Relaxed structures from a DFT study of cyclo[C(CH2CH3)(SiCl)CHCHCHCH] adsorbed on Si-terminated NiSi2(111)

They can include metastable forms and reference structures, such as a clean host or a free molecule. Learned potentials proposed many of the starting structures, and made any amorphous part.

A slab (C7ClH9Ni36Si73), relaxed in rev-vdW-DF2 with the first 54 atoms held:
126
Lattice="11.5344 0 0 -5.7672 9.9891 0 0 0 30" pbc="T T F"
Si 0 2.22 6
Si 3.845 2.22 6
Si 7.69 2.22 6
Si -1.922 5.55 6
Si 1.922 5.55 6
Si 5.767 5.55 6
Si -3.845 8.879 6
Si 0 8.879 6
Si 3.845 8.879 6
Ni 1.922 1.11 6.785
Ni 5.767 1.11 6.785
Ni 9.612 1.11 6.785
Ni 0 4.44 6.785
Ni 3.845 4.44 6.785
Ni 7.69 4.44 6.785
Ni -1.922 7.769 6.785
Ni 1.922 7.769 6.785
Ni 5.767 7.769 6.785
Si 0 0 7.57
Si 3.845 0 7.57
Si 7.69 0 7.57
Si -1.922 3.33 7.57
Si 1.922 3.33 7.57
Si 5.767 3.33 7.57
Si -3.845 6.659 7.57
Si 0 6.659 7.57
Si 3.845 6.659 7.57
Si 1.922 1.11 9.139
Si 5.767 1.11 9.139
Si 9.612 1.11 9.139
Si 0 4.44 9.139
Si 3.845 4.44 9.139
Si 7.69 4.44 9.139
Si -1.922 7.769 9.139
Si 1.922 7.769 9.139
Si 5.767 7.769 9.139
Ni 0 0 9.924
Ni 3.845 0 9.924
Ni 7.69 0 9.924
Ni -1.922 3.33 9.924
Ni 1.922 3.33 9.924
Ni 5.767 3.33 9.924
Ni -3.845 6.659 9.924
Ni 0 6.659 9.924
Ni 3.845 6.659 9.924
Si 0 2.22 10.709
Si 3.845 2.22 10.709
Si 7.69 2.22 10.709
Si -1.922 5.55 10.709
Si 1.922 5.55 10.709
Si 5.767 5.55 10.709
Si -3.845 8.879 10.709
Si 0 8.879 10.709
Si 3.845 8.879 10.709
Si -1.884 3.313 12.281
Si 1.953 3.303 12.275
Si 5.791 3.302 12.276
Si -3.813 6.641 12.276
Si 3.853 6.628 12.269
Si 0.04 6.658 12.284
Si -5.737 9.968 12.274
Si -1.887 9.974 12.28
Si 1.955 9.968 12.272
Ni -1.865 5.543 13.043
Ni 5.77 5.53 13.032
Ni 3.872 8.843 13.046
Ni -3.813 8.862 13.045
Ni 0.036 2.198 13.057
Ni 3.883 2.2 13.073
Ni 7.721 2.185 13.059
Ni 1.94 5.505 13.079
Ni 0.047 8.893 13.102
Si 7.72 4.429 13.732
Si 9.65 1.08 13.816
Si 1.954 7.725 13.845
Si 5.812 7.741 13.832
Si 1.959 1.088 13.861
Si 5.8 1.115 13.934
Si 0.017 4.4 13.901
Si 3.871 4.414 13.882
Si -1.881 7.761 13.853
Si 5.782 5.523 15.423
Si -3.79 8.849 15.418
Si 3.943 8.796 15.401
Si 0.047 2.165 15.466
Si 3.893 2.206 15.476
Si 7.748 2.196 15.45
Si -1.859 5.527 15.452
Si 1.93 5.469 15.47
Si 0.089 8.898 15.494
Ni 7.721 4.445 15.951
Ni 9.667 1.039 16.094
Ni 1.982 7.677 16.142
Ni 1.982 1.069 16.163
Ni -0.017 4.35 16.236
Ni 3.877 4.402 16.204
Ni 5.839 7.732 16.151
Ni -1.834 7.773 16.156
Ni 5.824 1.192 16.309
Si -3.775 6.61 16.821
Si 1.948 3.289 16.933
Si 0.04 6.596 16.922
Si 3.917 6.623 16.905
Si 2.116 9.822 16.891
Si -5.729 9.957 16.906
Si -1.891 9.97 16.897
Si 9.489 3.248 16.986
Si 5.879 3.454 17.064
Si 6.711 1.014 18.416
C 8.821 3.26 18.875
C 6.422 3.685 18.997
C 8.528 4.681 19.237
C 7.461 2.558 19.288
C 7.196 4.924 19.285
H 9.676 2.841 19.429
H -2.224 5.43 19.375
H 6.735 5.888 19.506
H 5.493 3.577 19.583
Cl -0.214 9.932 19.809
H 8.278 0.198 20.713
C 7.559 2.268 20.814
H 9.574 1.398 20.896
C 8.541 1.157 21.187
H 6.557 2.015 21.192
H 7.854 3.207 21.312
H 8.54 0.997 22.274

A slab (C7ClH9Ni36Si73), relaxed in rev-vdW-DF2 with the first 54 atoms held:
126
Lattice="11.5344 0 0 -5.7672 9.9891 0 0 0 30" pbc="T T F"
Si 0 2.22 6
Si 3.845 2.22 6
Si 7.69 2.22 6
Si -1.922 5.55 6
Si 1.922 5.55 6
Si 5.767 5.55 6
Si -3.845 8.879 6
Si 0 8.879 6
Si 3.845 8.879 6
Ni 1.922 1.11 6.785
Ni 5.767 1.11 6.785
Ni 9.612 1.11 6.785
Ni 0 4.44 6.785
Ni 3.845 4.44 6.785
Ni 7.69 4.44 6.785
Ni -1.922 7.769 6.785
Ni 1.922 7.769 6.785
Ni 5.767 7.769 6.785
Si 0 0 7.57
Si 3.845 0 7.57
Si 7.69 0 7.57
Si -1.922 3.33 7.57
Si 1.922 3.33 7.57
Si 5.767 3.33 7.57
Si -3.845 6.659 7.57
Si 0 6.659 7.57
Si 3.845 6.659 7.57
Si 1.922 1.11 9.139
Si 5.767 1.11 9.139
Si 9.612 1.11 9.139
Si 0 4.44 9.139
Si 3.845 4.44 9.139
Si 7.69 4.44 9.139
Si -1.922 7.769 9.139
Si 1.922 7.769 9.139
Si 5.767 7.769 9.139
Ni 0 0 9.924
Ni 3.845 0 9.924
Ni 7.69 0 9.924
Ni -1.922 3.33 9.924
Ni 1.922 3.33 9.924
Ni 5.767 3.33 9.924
Ni -3.845 6.659 9.924
Ni 0 6.659 9.924
Ni 3.845 6.659 9.924
Si 0 2.22 10.709
Si 3.845 2.22 10.709
Si 7.69 2.22 10.709
Si -1.922 5.55 10.709
Si 1.922 5.55 10.709
Si 5.767 5.55 10.709
Si -3.845 8.879 10.709
Si 0 8.879 10.709
Si 3.845 8.879 10.709
Si -1.903 3.314 12.277
Si 1.975 3.318 12.28
Si 5.795 3.302 12.279
Si -3.833 6.638 12.273
Si 0.034 6.649 12.278
Si 3.9 6.643 12.271
Si -5.728 9.975 12.27
Si -1.889 9.97 12.278
Si 1.95 9.967 12.281
Ni -1.919 5.542 13.035
Ni 1.996 5.552 13.034
Ni -3.818 8.86 13.048
Ni 0.043 2.202 13.055
Ni 3.883 2.198 13.081
Ni 7.717 2.197 13.071
Ni 5.796 5.502 13.091
Ni 0.029 8.861 13.059
Ni 3.896 8.862 13.053
Si 0.045 4.452 13.708
Si 9.65 1.091 13.796
Si 5.807 7.73 13.85
Si 1.963 1.085 13.852
Si 5.803 1.088 13.892
Si 3.871 4.407 13.927
Si 7.728 4.413 13.894
Si -1.894 7.757 13.853
Si 1.97 7.766 13.853
Si 0.084 2.229 15.432
Si -1.899 5.55 15.434
Si 2.017 5.571 15.443
Si -3.779 8.834 15.426
Si 0.042 8.843 15.447
Si 3.935 8.872 15.431
Si 3.897 2.176 15.499
Si 7.724 2.171 15.477
Si 5.807 5.474 15.488
Ni 0.071 4.535 15.913
Ni 1.967 1.067 16.146
Ni 9.693 1.127 16.074
Ni 5.833 7.702 16.142
Ni 2.012 7.806 16.149
Ni 5.824 1.061 16.207
Ni 7.76 4.375 16.214
Ni -1.883 7.751 16.166
Ni 3.845 4.372 16.267
Si -1.702 3.355 16.891
Si -3.787 6.617 16.905
Si 3.885 6.632 16.916
Si 0.078 6.658 16.869
Si -5.67 9.927 16.939
Si -1.893 9.963 16.928
Si 7.77 0.017 16.989
Si 1.764 3.288 17.008
Si 5.813 3.292 16.956
Si 9.846 0.541 18.402
C -0.862 3.296 18.66
C 0.721 3.4 18.728
H 1.015 4.422 19.035
H -1.263 4.206 19.141
C 10.274 2.069 19.528
Cl 3.865 8.872 19.707
C 1.084 2.387 19.753
H 8.224 2.678 19.874
H 2.114 2.234 20.083
C 0.03 1.677 20.193
C 9.089 2.348 20.48
H 0.082 0.868 20.925
H 8.786 1.403 20.96
H -1.884 4.366 21.142
C 9.392 3.384 21.565
H -1.302 3.061 22.196
H 8.515 3.526 22.211

A slab (C7ClH9Ni36Si73), relaxed in rev-vdW-DF2 with the first 54 atoms held:
126
Lattice="11.5344 0 0 -5.7672 9.9891 0 0 0 30" pbc="T T F"
Si 0 2.22 6
Si 3.845 2.22 6
Si 7.69 2.22 6
Si -1.922 5.55 6
Si 1.922 5.55 6
Si 5.767 5.55 6
Si -3.845 8.879 6
Si 0 8.879 6
Si 3.845 8.879 6
Ni 1.922 1.11 6.785
Ni 5.767 1.11 6.785
Ni 9.612 1.11 6.785
Ni 0 4.44 6.785
Ni 3.845 4.44 6.785
Ni 7.69 4.44 6.785
Ni -1.922 7.769 6.785
Ni 1.922 7.769 6.785
Ni 5.767 7.769 6.785
Si 0 0 7.57
Si 3.845 0 7.57
Si 7.69 0 7.57
Si -1.922 3.33 7.57
Si 1.922 3.33 7.57
Si 5.767 3.33 7.57
Si -3.845 6.659 7.57
Si 0 6.659 7.57
Si 3.845 6.659 7.57
Si 1.922 1.11 9.139
Si 5.767 1.11 9.139
Si 9.612 1.11 9.139
Si 0 4.44 9.139
Si 3.845 4.44 9.139
Si 7.69 4.44 9.139
Si -1.922 7.769 9.139
Si 1.922 7.769 9.139
Si 5.767 7.769 9.139
Ni 0 0 9.924
Ni 3.845 0 9.924
Ni 7.69 0 9.924
Ni -1.922 3.33 9.924
Ni 1.922 3.33 9.924
Ni 5.767 3.33 9.924
Ni -3.845 6.659 9.924
Ni 0 6.659 9.924
Ni 3.845 6.659 9.924
Si 0 2.22 10.709
Si 3.845 2.22 10.709
Si 7.69 2.22 10.709
Si -1.922 5.55 10.709
Si 1.922 5.55 10.709
Si 5.767 5.55 10.709
Si -3.845 8.879 10.709
Si 0 8.879 10.709
Si 3.845 8.879 10.709
Si -1.89 3.335 12.284
Si 1.94 3.31 12.274
Si 5.804 3.302 12.268
Si -3.808 6.643 12.273
Si 0.03 6.661 12.276
Si 3.87 6.654 12.279
Si -1.877 9.938 12.274
Si -5.734 9.973 12.287
Si 1.964 9.98 12.28
Ni 3.88 2.159 13.021
Ni 1.93 5.542 13.046
Ni 5.812 5.527 13.045
Ni 0.021 2.215 13.062
Ni 7.725 2.22 13.055
Ni -1.885 5.566 13.081
Ni -3.801 8.841 13.06
Ni 0.062 8.862 13.096
Ni 3.881 8.864 13.059
Si 3.873 4.41 13.671
Si 1.94 1.072 13.797
Si 5.822 1.096 13.863
Si 9.634 1.089 13.864
Si 0.018 4.434 13.876
Si 7.736 4.432 13.851
Si 1.984 7.747 13.92
Si 5.802 7.744 13.852
Si -1.869 7.78 13.921
Si 3.884 2.099 15.383
Si 5.768 5.482 15.428
Si 0.032 2.215 15.458
Si 7.756 2.213 15.461
Si -1.888 5.58 15.476
Si 1.947 5.557 15.459
Si -3.792 8.814 15.471
Si 0.134 8.856 15.504
Si 3.912 8.864 15.465
Ni 3.787 4.307 15.868
Ni 1.91 1.028 16.064
Ni 7.726 4.441 16.14
Ni 5.804 7.689 16.141
Ni 5.86 1.113 16.169
Ni 9.66 1.104 16.167
Ni 0.009 4.456 16.19
Ni 2.067 7.717 16.266
Ni -1.826 7.812 16.252
Si 1.938 3.299 16.839
Si -1.903 3.323 16.905
Si 5.71 3.385 16.894
Si -3.79 6.654 16.927
Si 0.086 6.658 16.95
Si 5.784 9.911 16.898
Si 3.908 0.102 17.02
Si 3.979 6.389 16.995
Si 1.99 9.976 16.956
Si 2.985 1.858 18.434
C 5.149 4.016 18.646
C 4.514 5.472 18.706
H 5.258 6.192 19.096
H 6.098 4.072 19.207
C 4.2 3.071 19.457
C 3.385 5.299 19.663
H 5.706 1.569 19.846
Cl 1.669 1.1 19.893
H 2.767 6.138 19.992
C 3.233 4.032 20.087
C 4.978 2.156 20.434
H 2.476 3.707 20.802
H 4.283 1.428 20.883
H 6.449 3.609 21.188
C 5.694 2.902 21.564
H 6.212 2.187 22.219
H 4.981 3.472 22.177

A slab (C7ClH9Ni36Si73), relaxed in rev-vdW-DF2 with the first 54 atoms held:
126
Lattice="11.5344 0 0 -5.7672 9.9891 0 0 0 30" pbc="T T F"
Si 0 2.22 6
Si 3.845 2.22 6
Si 7.69 2.22 6
Si -1.922 5.55 6
Si 1.922 5.55 6
Si 5.767 5.55 6
Si -3.845 8.879 6
Si 0 8.879 6
Si 3.845 8.879 6
Ni 1.922 1.11 6.785
Ni 5.767 1.11 6.785
Ni 9.612 1.11 6.785
Ni 0 4.44 6.785
Ni 3.845 4.44 6.785
Ni 7.69 4.44 6.785
Ni -1.922 7.769 6.785
Ni 1.922 7.769 6.785
Ni 5.767 7.769 6.785
Si 0 0 7.57
Si 3.845 0 7.57
Si 7.69 0 7.57
Si -1.922 3.33 7.57
Si 1.922 3.33 7.57
Si 5.767 3.33 7.57
Si -3.845 6.659 7.57
Si 0 6.659 7.57
Si 3.845 6.659 7.57
Si 1.922 1.11 9.139
Si 5.767 1.11 9.139
Si 9.612 1.11 9.139
Si 0 4.44 9.139
Si 3.845 4.44 9.139
Si 7.69 4.44 9.139
Si -1.922 7.769 9.139
Si 1.922 7.769 9.139
Si 5.767 7.769 9.139
Ni 0 0 9.924
Ni 3.845 0 9.924
Ni 7.69 0 9.924
Ni -1.922 3.33 9.924
Ni 1.922 3.33 9.924
Ni 5.767 3.33 9.924
Ni -3.845 6.659 9.924
Ni 0 6.659 9.924
Ni 3.845 6.659 9.924
Si 0 2.22 10.709
Si 3.845 2.22 10.709
Si 7.69 2.22 10.709
Si -1.922 5.55 10.709
Si 1.922 5.55 10.709
Si 5.767 5.55 10.709
Si -3.845 8.879 10.709
Si 0 8.879 10.709
Si 3.845 8.879 10.709
Si -1.886 3.307 12.279
Si 1.946 3.309 12.281
Si 5.792 3.299 12.279
Si 3.881 6.645 12.268
Si -3.801 6.655 12.28
Si 0.039 6.659 12.27
Si -5.736 9.971 12.277
Si -1.903 9.97 12.28
Si 1.939 9.954 12.273
Ni 7.713 2.167 13.036
Ni 1.963 5.544 13.049
Ni -1.856 5.553 13.036
Ni 3.874 8.854 13.046
Ni 0.031 2.193 13.059
Ni 3.869 2.195 13.072
Ni 5.803 5.537 13.054
Ni -3.813 8.862 13.08
Ni 0.004 8.867 13.092
Si 7.753 4.411 13.711
Si 3.878 4.42 13.793
Si 1.941 7.761 13.85
Si 1.954 1.086 13.892
Si 5.795 1.091 13.893
Si 9.648 1.077 13.852
Si 0.053 4.419 13.85
Si -1.905 7.744 13.93
Si 5.798 7.755 13.854
Si 7.75 2.144 15.434
Si 0.037 2.178 15.447
Si -1.81 5.525 15.444
Si 2.01 5.534 15.429
Si 5.868 5.521 15.432
Si 3.888 8.864 15.424
Si 3.868 2.178 15.479
Si -3.809 8.85 15.502
Si 0.001 8.855 15.488
Ni 7.854 4.357 15.915
Ni 0.124 4.401 16.147
Ni 3.951 4.406 16.071
Ni 5.802 7.733 16.149
Ni 1.946 7.763 16.14
Ni 1.958 1.088 16.206
Ni 5.796 1.106 16.213
Ni 9.665 1.056 16.164
Ni -1.932 7.706 16.27
Si -1.838 3.305 16.869
Si 5.945 3.413 16.892
Si 0.043 6.614 16.919
Si 3.887 6.68 16.942
Si -5.729 9.936 16.927
Si 1.964 9.964 16.904
Si 2.025 3.298 16.99
Si 7.62 6.445 17.014
Si -1.883 9.954 16.954
Si 3.504 4.828 18.401
C 6.306 4.17 18.663
C 7.187 5.49 18.733
H 8.218 5.233 19.045
H 6.893 3.368 19.145
C 5.041 4.438 19.527
Cl 1.966 5.487 19.707
C 6.488 6.31 19.756
H 4.54 2.358 19.871
H 6.868 7.279 20.087
C 5.344 5.751 20.194
C 4.688 3.27 20.478
H 4.668 6.2 20.924
H 3.718 3.483 20.958
H 6.714 2.74 21.142
C 5.735 3.011 21.563
H 5.415 2.181 22.209
H 5.879 3.9 22.195

A slab (C7ClH9Ni36Si73), relaxed in rev-vdW-DF2 with the first 54 atoms held:
126
Lattice="11.5344 0 0 -5.7672 9.9891 0 0 0 30" pbc="T T F"
Si 0 2.22 6
Si 3.845 2.22 6
Si 7.69 2.22 6
Si -1.922 5.55 6
Si 1.922 5.55 6
Si 5.767 5.55 6
Si -3.845 8.879 6
Si 0 8.879 6
Si 3.845 8.879 6
Ni 1.922 1.11 6.785
Ni 5.767 1.11 6.785
Ni 9.612 1.11 6.785
Ni 0 4.44 6.785
Ni 3.845 4.44 6.785
Ni 7.69 4.44 6.785
Ni -1.922 7.769 6.785
Ni 1.922 7.769 6.785
Ni 5.767 7.769 6.785
Si 0 0 7.57
Si 3.845 0 7.57
Si 7.69 0 7.57
Si -1.922 3.33 7.57
Si 1.922 3.33 7.57
Si 5.767 3.33 7.57
Si -3.845 6.659 7.57
Si 0 6.659 7.57
Si 3.845 6.659 7.57
Si 1.922 1.11 9.139
Si 5.767 1.11 9.139
Si 9.612 1.11 9.139
Si 0 4.44 9.139
Si 3.845 4.44 9.139
Si 7.69 4.44 9.139
Si -1.922 7.769 9.139
Si 1.922 7.769 9.139
Si 5.767 7.769 9.139
Ni 0 0 9.924
Ni 3.845 0 9.924
Ni 7.69 0 9.924
Ni -1.922 3.33 9.924
Ni 1.922 3.33 9.924
Ni 5.767 3.33 9.924
Ni -3.845 6.659 9.924
Ni 0 6.659 9.924
Ni 3.845 6.659 9.924
Si 0 2.22 10.709
Si 3.845 2.22 10.709
Si 7.69 2.22 10.709
Si -1.922 5.55 10.709
Si 1.922 5.55 10.709
Si 5.767 5.55 10.709
Si -3.845 8.879 10.709
Si 0 8.879 10.709
Si 3.845 8.879 10.709
Si -1.89 3.305 12.274
Si 1.95 3.312 12.281
Si 5.807 3.301 12.277
Si -3.786 6.627 12.27
Si 3.878 6.641 12.276
Si 0.028 6.658 12.28
Si -5.735 9.969 12.274
Si -1.89 9.967 12.273
Si 1.952 9.974 12.28
Ni 1.935 5.542 13.042
Ni 5.835 5.531 13.032
Ni -3.806 8.843 13.043
Ni 3.879 8.861 13.046
Ni 0.029 2.2 13.056
Ni 3.885 2.183 13.066
Ni 7.721 2.199 13.073
Ni -1.862 5.507 13.081
Ni 0.025 8.891 13.098
Si 3.885 4.431 13.735
Si 1.952 1.081 13.813
Si -1.882 7.728 13.843
Si 5.794 7.742 13.835
Si 5.813 1.112 13.932
Si 9.649 1.088 13.861
Si 0.063 4.398 13.917
Si 7.742 4.416 13.872
Si 1.953 7.758 13.855
Si 5.86 5.522 15.421
Si -3.837 8.795 15.399
Si 3.9 8.847 15.421
Si 0.06 2.171 15.469
Si 3.897 2.191 15.455
Si 7.755 2.204 15.475
Si -1.81 5.472 15.472
Si 1.968 5.528 15.454
Si 0.026 8.895 15.49
Ni 3.916 4.446 15.953
Ni 1.967 1.04 16.087
Ni -1.869 7.685 16.139
Ni 9.661 1.068 16.163
Ni 7.776 4.405 16.186
Ni 5.805 7.728 16.153
Ni 1.947 7.774 16.156
Ni 5.833 1.177 16.311
Ni 0.139 4.35 16.26
Si 3.88 6.608 16.828
Si -1.839 3.29 16.934
Si -3.805 6.624 16.899
Si 0.069 6.599 16.93
Si -2.015 9.843 16.874
Si -5.701 9.955 16.905
Si 2.002 9.967 16.912
Si 2.18 3.227 17.027
Si 5.769 3.446 17.017
Si 4.971 0.947 18.428
C 2.9 3.175 18.92
C 5.286 3.671 18.944
C 4.301 2.525 19.307
C 3.161 4.599 19.29
C 4.485 4.886 19.273
H 2.078 2.704 19.486
H 6.25 3.605 19.474
H 2.362 5.327 19.455
H 4.925 5.864 19.476
Cl 0.115 9.625 19.793
C 4.23 2.273 20.856
H 3.841 1.255 21.025
H 6.374 1.923 21.21
H 3.474 2.96 21.27
C 5.526 2.474 21.64
H 5.797 3.538 21.69
H 5.394 2.118 22.672
